Relaxed surfaces of FeB2 (Pnma)

Miller indices refer to the conventional cell with roughly a = 4.8 Å, b = 4.8 Å, c = 3.7 Å. A slab's termination, or an adsorbate's site, needn't be the most stable one. Unless it was free, the lattice is the bulk crystal's, which may come from another functional.

A (010) slab (16 B and 8 Fe atoms), relaxed in r2SCAN:
24
Lattice="3.7141 0 0 0 4.7881 0 0 0 23.0344" pbc="T T F"
B 0.446 1.789 7.551
B 1.411 4.183 7.551
Fe 3.267 0.093 7.988
Fe 2.304 2.487 7.988
B 1.432 0.798 8.708
B 0.426 3.192 8.708
B 3.317 1.598 9.467
B 2.254 3.992 9.467
Fe 1.396 2.301 10.33
Fe 0.461 4.695 10.33
B 3.325 1.629 11.191
B 2.246 4.023 11.191
B 1.468 0.765 11.843
B 0.389 3.159 11.843
Fe 3.253 0.094 12.705
Fe 2.318 2.488 12.705
B 1.46 0.796 13.568
B 0.397 3.19 13.568
B 3.289 1.596 14.327
B 2.283 3.99 14.327
Fe 1.41 2.301 15.047
Fe 0.447 4.695 15.047
B 2.303 0.605 15.483
B 3.268 2.999 15.483

A (010) slab with O added as an adsorbate (32 B, 16 Fe and 1 O atoms), relaxed in r2SCAN with the first 28 atoms held:
49
Lattice="3.7141 4.7881 0 -3.7141 4.7881 0 0 0 23.0344" pbc="T T F"
B 0.446 1.789 6.301
B -2.303 4.183 6.301
B 1.411 4.183 6.301
B 0.446 6.577 6.301
Fe -1.41 2.487 6.738
Fe -0.447 4.881 6.738
Fe 3.267 4.881 6.738
Fe -1.41 7.275 6.738
B 0.426 3.192 7.458
B -2.283 5.587 7.458
B 1.432 5.587 7.458
B 0.426 7.981 7.458
B -0.397 1.598 8.217
B -1.46 3.992 8.217
B 2.254 3.992 8.217
B -0.397 6.386 8.217
Fe 1.396 2.301 9.08
Fe -3.253 4.695 9.08
Fe 0.461 4.695 9.08
Fe 1.396 7.089 9.08
B -0.389 1.629 9.941
B -1.468 4.023 9.941
B 2.246 4.023 9.941
B -0.389 6.417 9.941
B 0.389 3.159 10.593
B -2.246 5.553 10.593
B 1.468 5.553 10.593
B 0.389 7.947 10.593
Fe -1.403 2.494 11.429
Fe -1.401 7.273 11.448
Fe -0.452 4.88 11.467
Fe 3.254 4.873 11.459
B 0.419 3.2 12.32
B 1.487 5.58 12.341
B 0.366 7.944 12.31
B -2.203 5.562 12.358
B -0.437 1.598 12.91
B -0.434 6.375 12.983
B 2.21 4.033 13.061
B -1.453 4.084 13.118
Fe 1.336 2.293 13.812
Fe -3.32 4.731 13.809
Fe 1.401 7.153 13.797
Fe 0.46 4.746 13.867
B -0.539 3.107 14.332
B -0.614 7.948 14.345
B -0.48 1.503 14.636
B -0.469 6.371 14.851
O -0.231 5.298 15.573

A (010) slab with O added as an adsorbate (32 B, 16 Fe and 1 O atoms), relaxed in r2SCAN with the first 28 atoms held:
49
Lattice="3.7141 4.7881 0 -3.7141 4.7881 0 0 0 23.0344" pbc="T T F"
B 0.446 1.789 6.301
B -2.303 4.183 6.301
B 1.411 4.183 6.301
B 0.446 6.577 6.301
Fe -1.41 2.487 6.738
Fe -0.447 4.881 6.738
Fe 3.267 4.881 6.738
Fe -1.41 7.275 6.738
B 0.426 3.192 7.458
B -2.283 5.587 7.458
B 1.432 5.587 7.458
B 0.426 7.981 7.458
B -0.397 1.598 8.217
B -1.46 3.992 8.217
B 2.254 3.992 8.217
B -0.397 6.386 8.217
Fe 1.396 2.301 9.08
Fe -3.253 4.695 9.08
Fe 0.461 4.695 9.08
Fe 1.396 7.089 9.08
B -0.389 1.629 9.941
B -1.468 4.023 9.941
B 2.246 4.023 9.941
B -0.389 6.417 9.941
B 0.389 3.159 10.593
B -2.246 5.553 10.593
B 1.468 5.553 10.593
B 0.389 7.947 10.593
Fe -1.4 2.488 11.455
Fe -0.464 4.883 11.457
Fe 3.252 4.882 11.459
Fe -1.396 7.273 11.45
B 0.378 3.179 12.306
B -2.276 5.59 12.315
B 1.455 5.578 12.346
B 0.393 7.981 12.314
B -0.375 1.644 13.013
B -0.369 6.387 13.026
B -1.365 3.939 13.126
B 2.317 4.013 13.125
Fe 1.439 2.309 13.789
Fe -3.266 4.701 13.799
Fe 0.447 4.669 13.792
Fe 1.406 7.118 13.82
B -1.39 5.42 14.134
B 2.347 5.49 14.2
B -0.418 7.753 14.233
B -0.631 2.952 14.622
O 0.443 3.277 15.313

A (010) slab (32 B and 16 Fe atoms), relaxed in r2SCAN with the first 28 atoms held:
48
Lattice="3.7141 4.7881 0 -3.7141 4.7881 0 0 0 23.0344" pbc="T T F"
B 0.446 1.789 6.301
B -2.303 4.183 6.301
B 1.411 4.183 6.301
B 0.446 6.577 6.301
Fe -1.41 2.487 6.738
Fe -0.447 4.881 6.738
Fe 3.267 4.881 6.738
Fe -1.41 7.275 6.738
B 0.426 3.192 7.458
B -2.283 5.587 7.458
B 1.432 5.587 7.458
B 0.426 7.981 7.458
B -0.397 1.598 8.217
B -1.46 3.992 8.217
B 2.254 3.992 8.217
B -0.397 6.386 8.217
Fe 1.396 2.301 9.08
Fe -3.253 4.695 9.08
Fe 0.461 4.695 9.08
Fe 1.396 7.089 9.08
B -0.389 1.629 9.941
B -1.468 4.023 9.941
B 2.246 4.023 9.941
B -0.389 6.417 9.941
B 0.389 3.159 10.593
B -2.246 5.553 10.593
B 1.468 5.553 10.593
B 0.389 7.947 10.593
Fe -1.401 2.488 11.438
Fe -1.401 7.276 11.44
Fe -0.455 4.873 11.471
Fe 3.26 4.873 11.47
B 0.398 3.179 12.31
B -2.225 5.558 12.346
B 1.493 5.56 12.346
B 0.394 7.967 12.311
B -0.398 1.606 12.907
B -0.397 6.391 12.908
B 2.244 4.082 13.138
B -1.467 4.095 13.156
Fe 1.371 2.323 13.805
Fe -3.304 4.744 13.844
Fe 0.421 4.746 13.845
Fe 1.372 7.118 13.807
B -0.586 3.168 14.414
B -0.589 7.949 14.406
B -0.514 1.533 14.621
B -0.507 6.316 14.624

A (010) slab with S added as an adsorbate (32 B, 16 Fe and 1 S atoms), relaxed in r2SCAN with the first 28 atoms held:
49
Lattice="3.7141 4.7881 0 -3.7141 4.7881 0 0 0 23.0344" pbc="T T F"
B 0.446 1.789 6.301
B -2.303 4.183 6.301
B 1.411 4.183 6.301
B 0.446 6.577 6.301
Fe -1.41 2.487 6.738
Fe -0.447 4.881 6.738
Fe 3.267 4.881 6.738
Fe -1.41 7.275 6.738
B 0.426 3.192 7.458
B -2.283 5.587 7.458
B 1.432 5.587 7.458
B 0.426 7.981 7.458
B -0.397 1.598 8.217
B -1.46 3.992 8.217
B 2.254 3.992 8.217
B -0.397 6.386 8.217
Fe 1.396 2.301 9.08
Fe -3.253 4.695 9.08
Fe 0.461 4.695 9.08
Fe 1.396 7.089 9.08
B -0.389 1.629 9.941
B -1.468 4.023 9.941
B 2.246 4.023 9.941
B -0.389 6.417 9.941
B 0.389 3.159 10.593
B -2.246 5.553 10.593
B 1.468 5.553 10.593
B 0.389 7.947 10.593
Fe -1.396 2.49 11.459
Fe -0.464 4.883 11.465
Fe 3.251 4.883 11.452
Fe -1.397 7.272 11.454
B 0.398 3.186 12.309
B -2.275 5.585 12.315
B 1.443 5.577 12.335
B 0.398 7.985 12.309
B -0.391 6.383 13.046
B -0.393 1.655 13.055
B -1.381 3.924 13.132
B 2.295 3.995 13.062
Fe 1.421 2.314 13.81
Fe -3.28 4.693 13.787
Fe 0.451 4.667 13.823
Fe 1.383 7.096 13.806
B -1.413 5.388 14.143
B 2.326 5.443 14.183
B -0.433 7.772 14.225
B -0.536 2.911 14.47
S 0.652 3.364 15.699

A (010) slab with S added as an adsorbate (32 B, 16 Fe and 1 S atoms), relaxed in r2SCAN with the first 28 atoms held:
49
Lattice="3.7141 4.7881 0 -3.7141 4.7881 0 0 0 23.0344" pbc="T T F"
B 0.446 1.789 6.301
B -2.303 4.183 6.301
B 1.411 4.183 6.301
B 0.446 6.577 6.301
Fe -1.41 2.487 6.738
Fe -0.447 4.881 6.738
Fe 3.267 4.881 6.738
Fe -1.41 7.275 6.738
B 0.426 3.192 7.458
B -2.283 5.587 7.458
B 1.432 5.587 7.458
B 0.426 7.981 7.458
B -0.397 1.598 8.217
B -1.46 3.992 8.217
B 2.254 3.992 8.217
B -0.397 6.386 8.217
Fe 1.396 2.301 9.08
Fe -3.253 4.695 9.08
Fe 0.461 4.695 9.08
Fe 1.396 7.089 9.08
B -0.389 1.629 9.941
B -1.468 4.023 9.941
B 2.246 4.023 9.941
B -0.389 6.417 9.941
B 0.389 3.159 10.593
B -2.246 5.553 10.593
B 1.468 5.553 10.593
B 0.389 7.947 10.593
Fe -0.456 4.882 11.443
Fe 3.247 4.884 11.45
Fe -1.397 7.277 11.44
Fe -1.397 2.487 11.475
B -2.257 5.586 12.317
B 1.464 5.569 12.313
B 0.403 7.976 12.309
B 0.383 3.178 12.362
B -1.424 4.015 12.965
B -0.467 6.34 12.972
B -0.315 1.7 13.085
B 2.28 3.996 13.142
Fe 1.488 2.272 13.791
Fe -3.265 4.671 13.787
Fe 0.471 4.75 13.795
Fe 1.318 7.137 13.867
B 2.378 5.511 14.11
B -0.508 7.885 14.388
B -1.442 4.017 14.632
B -0.533 6.258 14.74
S -0.411 4.787 15.911

A (010) slab with S added as an adsorbate (32 B, 16 Fe and 1 S atoms), relaxed in r2SCAN with the first 28 atoms held:
49
Lattice="3.7141 4.7881 0 -3.7141 4.7881 0 0 0 23.0344" pbc="T T F"
B 0.446 1.789 6.301
B -2.303 4.183 6.301
B 1.411 4.183 6.301
B 0.446 6.577 6.301
Fe -1.41 2.487 6.738
Fe -0.447 4.881 6.738
Fe 3.267 4.881 6.738
Fe -1.41 7.275 6.738
B 0.426 3.192 7.458
B -2.283 5.587 7.458
B 1.432 5.587 7.458
B 0.426 7.981 7.458
B -0.397 1.598 8.217
B -1.46 3.992 8.217
B 2.254 3.992 8.217
B -0.397 6.386 8.217
Fe 1.396 2.301 9.08
Fe -3.253 4.695 9.08
Fe 0.461 4.695 9.08
Fe 1.396 7.089 9.08
B -0.389 1.629 9.941
B -1.468 4.023 9.941
B 2.246 4.023 9.941
B -0.389 6.417 9.941
B 0.389 3.159 10.593
B -2.246 5.553 10.593
B 1.468 5.553 10.593
B 0.389 7.947 10.593
Fe -1.4 2.483 11.444
Fe -0.46 4.883 11.442
Fe 3.246 4.883 11.488
Fe -1.39 7.276 11.459
B 0.395 3.163 12.308
B -2.27 5.597 12.297
B 0.436 7.968 12.298
B 1.455 5.578 12.391
B -1.507 3.996 12.879
B -0.486 1.61 13.029
B 2.161 4.104 13.098
B -0.39 6.349 13.137
Fe 1.421 2.271 13.795
Fe 0.334 4.607 13.826
Fe -3.17 4.733 13.84
Fe 1.39 7.155 13.795
B -0.497 7.877 14.049
B -1.342 5.478 14.43
B -1.339 3.816 14.639
B -0.413 2.387 14.667
S 0.641 1.334 15.747

A (010) slab with S added as an adsorbate (32 B, 16 Fe and 1 S atoms), relaxed in r2SCAN with the first 28 atoms held:
49
Lattice="3.7141 4.7881 0 -3.7141 4.7881 0 0 0 23.0344" pbc="T T F"
B 0.446 1.789 6.301
B -2.303 4.183 6.301
B 1.411 4.183 6.301
B 0.446 6.577 6.301
Fe -1.41 2.487 6.738
Fe -0.447 4.881 6.738
Fe 3.267 4.881 6.738
Fe -1.41 7.275 6.738
B 0.426 3.192 7.458
B -2.283 5.587 7.458
B 1.432 5.587 7.458
B 0.426 7.981 7.458
B -0.397 1.598 8.217
B -1.46 3.992 8.217
B 2.254 3.992 8.217
B -0.397 6.386 8.217
Fe 1.396 2.301 9.08
Fe -3.253 4.695 9.08
Fe 0.461 4.695 9.08
Fe 1.396 7.089 9.08
B -0.389 1.629 9.941
B -1.468 4.023 9.941
B 2.246 4.023 9.941
B -0.389 6.417 9.941
B 0.389 3.159 10.593
B -2.246 5.553 10.593
B 1.468 5.553 10.593
B 0.389 7.947 10.593
Fe 3.254 4.878 11.436
Fe -1.388 2.497 11.459
Fe -0.459 4.874 11.464
Fe -1.397 7.271 11.453
B 0.432 3.167 12.334
B -2.247 5.554 12.325
B 1.514 5.565 12.342
B 0.395 7.988 12.328
B -0.387 6.362 12.915
B -0.418 1.605 12.956
B 2.22 4.033 13.059
B -1.488 4.092 13.097
Fe -3.343 4.741 13.79
Fe 0.445 4.735 13.823
Fe 1.376 7.125 13.841
Fe 1.424 2.248 13.865
B -0.527 7.908 14.309
B -0.684 3.324 14.431
B -0.384 6.283 14.643
B -0.484 1.686 14.727
S -2.867 5.724 15.681

A (010) slab with S added as an adsorbate (32 B, 16 Fe and 1 S atoms), relaxed in r2SCAN with the first 28 atoms held:
49
Lattice="3.7141 4.7881 0 -3.7141 4.7881 0 0 0 23.0344" pbc="T T F"
B 0.446 1.789 6.301
B -2.303 4.183 6.301
B 1.411 4.183 6.301
B 0.446 6.577 6.301
Fe -1.41 2.487 6.738
Fe -0.447 4.881 6.738
Fe 3.267 4.881 6.738
Fe -1.41 7.275 6.738
B 0.426 3.192 7.458
B -2.283 5.587 7.458
B 1.432 5.587 7.458
B 0.426 7.981 7.458
B -0.397 1.598 8.217
B -1.46 3.992 8.217
B 2.254 3.992 8.217
B -0.397 6.386 8.217
Fe 1.396 2.301 9.08
Fe -3.253 4.695 9.08
Fe 0.461 4.695 9.08
Fe 1.396 7.089 9.08
B -0.389 1.629 9.941
B -1.468 4.023 9.941
B 2.246 4.023 9.941
B -0.389 6.417 9.941
B 0.389 3.159 10.593
B -2.246 5.553 10.593
B 1.468 5.553 10.593
B 0.389 7.947 10.593
Fe -1.407 2.501 11.441
Fe 3.258 4.875 11.45
Fe -1.401 7.269 11.447
Fe -0.455 4.877 11.469
B 0.415 3.19 12.321
B 1.513 5.585 12.336
B 0.356 7.945 12.32
B -2.222 5.55 12.353
B -0.447 1.609 12.898
B 2.237 3.988 13.029
B -0.442 6.354 12.996
B -1.446 4.063 13.11
Fe 1.343 2.271 13.815
Fe 0.532 4.736 13.834
Fe -3.371 4.757 13.817
Fe 1.365 7.184 13.844
B -0.61 7.934 14.394
B -0.474 1.69 14.609
B -0.712 3.367 14.685
B -0.543 6.304 14.758
S -0.301 4.826 15.885

A (010) slab (32 B and 16 Fe atoms), relaxed in HSE06+D4 with the first 28 atoms held:
48
Lattice="3.7141 4.7881 0 -3.7141 4.7881 0 0 0 23.0344" pbc="T T F"
B 0.446 1.789 6.301
B -2.303 4.183 6.301
B 1.411 4.183 6.301
B 0.446 6.577 6.301
Fe -1.41 2.487 6.738
Fe -0.447 4.881 6.738
Fe 3.267 4.881 6.738
Fe -1.41 7.275 6.738
B 0.426 3.192 7.458
B -2.283 5.587 7.458
B 1.432 5.587 7.458
B 0.426 7.981 7.458
B -0.397 1.598 8.217
B -1.46 3.992 8.217
B 2.254 3.992 8.217
B -0.397 6.386 8.217
Fe 1.396 2.301 9.08
Fe -3.253 4.695 9.08
Fe 0.461 4.695 9.08
Fe 1.396 7.089 9.08
B -0.389 1.629 9.941
B -1.468 4.023 9.941
B 2.246 4.023 9.941
B -0.389 6.417 9.941
B 0.389 3.159 10.593
B -2.246 5.553 10.593
B 1.468 5.553 10.593
B 0.389 7.947 10.593
Fe -1.396 2.483 11.416
Fe -1.396 7.271 11.416
Fe -0.459 4.874 11.457
Fe 3.255 4.874 11.457
B 0.421 3.195 12.279
B -2.229 5.559 12.321
B 1.486 5.559 12.321
B 0.421 7.982 12.279
B -0.348 1.615 12.835
B -0.351 6.403 12.836
B -1.461 4.124 13.134
B 2.253 4.123 13.133
Fe 1.378 2.344 13.751
Fe -3.286 4.757 13.812
Fe 0.429 4.757 13.811
Fe 1.378 7.132 13.751
B -0.575 3.155 14.341
B -0.575 7.943 14.34
B -0.566 1.531 14.544
B -0.565 6.319 14.546

A (010) slab with O added as an adsorbate (32 B, 16 Fe and 1 O atoms), relaxed in HSE06+D4 with the first 28 atoms held:
49
Lattice="3.7141 4.7881 0 -3.7141 4.7881 0 0 0 23.0344" pbc="T T F"
B 0.446 1.789 6.301
B -2.303 4.183 6.301
B 1.411 4.183 6.301
B 0.446 6.577 6.301
Fe -1.41 2.487 6.738
Fe -0.447 4.881 6.738
Fe 3.267 4.881 6.738
Fe -1.41 7.275 6.738
B 0.426 3.192 7.458
B -2.283 5.587 7.458
B 1.432 5.587 7.458
B 0.426 7.981 7.458
B -0.397 1.598 8.217
B -1.46 3.992 8.217
B 2.254 3.992 8.217
B -0.397 6.386 8.217
Fe 1.396 2.301 9.08
Fe -3.253 4.695 9.08
Fe 0.461 4.695 9.08
Fe 1.396 7.089 9.08
B -0.389 1.629 9.941
B -1.468 4.023 9.941
B 2.246 4.023 9.941
B -0.389 6.417 9.941
B 0.389 3.159 10.593
B -2.246 5.553 10.593
B 1.468 5.553 10.593
B 0.389 7.947 10.593
Fe -1.404 2.49 11.408
Fe 3.251 4.873 11.444
Fe -1.396 7.27 11.427
Fe -0.452 4.878 11.462
B 0.428 3.19 12.282
B -2.205 5.562 12.336
B 1.483 5.568 12.323
B 0.389 7.957 12.279
B -0.404 1.598 12.841
B -0.401 6.387 12.907
B 2.218 4.067 13.05
B -1.446 4.065 13.06
Fe 1.405 7.153 13.74
Fe 1.328 2.313 13.751
Fe -3.293 4.732 13.778
Fe 0.452 4.745 13.848
B -0.536 3.099 14.291
B -0.584 7.913 14.256
B -0.52 1.503 14.561
B -0.506 6.364 14.806
O -0.343 5.259 15.49

A (010) slab with S added as an adsorbate (32 B, 16 Fe and 1 S atoms), relaxed in HSE06+D4 with the first 28 atoms held:
49
Lattice="3.7141 4.7881 0 -3.7141 4.7881 0 0 0 23.0344" pbc="T T F"
B 0.446 1.789 6.301
B -2.303 4.183 6.301
B 1.411 4.183 6.301
B 0.446 6.577 6.301
Fe -1.41 2.487 6.738
Fe -0.447 4.881 6.738
Fe 3.267 4.881 6.738
Fe -1.41 7.275 6.738
B 0.426 3.192 7.458
B -2.283 5.587 7.458
B 1.432 5.587 7.458
B 0.426 7.981 7.458
B -0.397 1.598 8.217
B -1.46 3.992 8.217
B 2.254 3.992 8.217
B -0.397 6.386 8.217
Fe 1.396 2.301 9.08
Fe -3.253 4.695 9.08
Fe 0.461 4.695 9.08
Fe 1.396 7.089 9.08
B -0.389 1.629 9.941
B -1.468 4.023 9.941
B 2.246 4.023 9.941
B -0.389 6.417 9.941
B 0.389 3.159 10.593
B -2.246 5.553 10.593
B 1.468 5.553 10.593
B 0.389 7.947 10.593
Fe -1.388 2.49 11.443
Fe 3.251 4.879 11.418
Fe -1.396 7.275 11.426
Fe -0.458 4.873 11.452
B 0.436 3.171 12.301
B -2.241 5.556 12.292
B 1.511 5.556 12.314
B 0.409 7.985 12.298
B -0.406 1.583 12.894
B -0.4 6.365 12.861
B 2.245 4.066 13.049
B -1.485 4.119 13.074
Fe -3.318 4.75 13.738
Fe 1.425 2.271 13.782
Fe 0.458 4.744 13.793
Fe 1.355 7.122 13.796
B -0.637 3.241 14.296
B -0.515 7.929 14.267
B -0.42 6.312 14.58
B -0.438 1.629 14.658
S -2.772 5.746 15.603
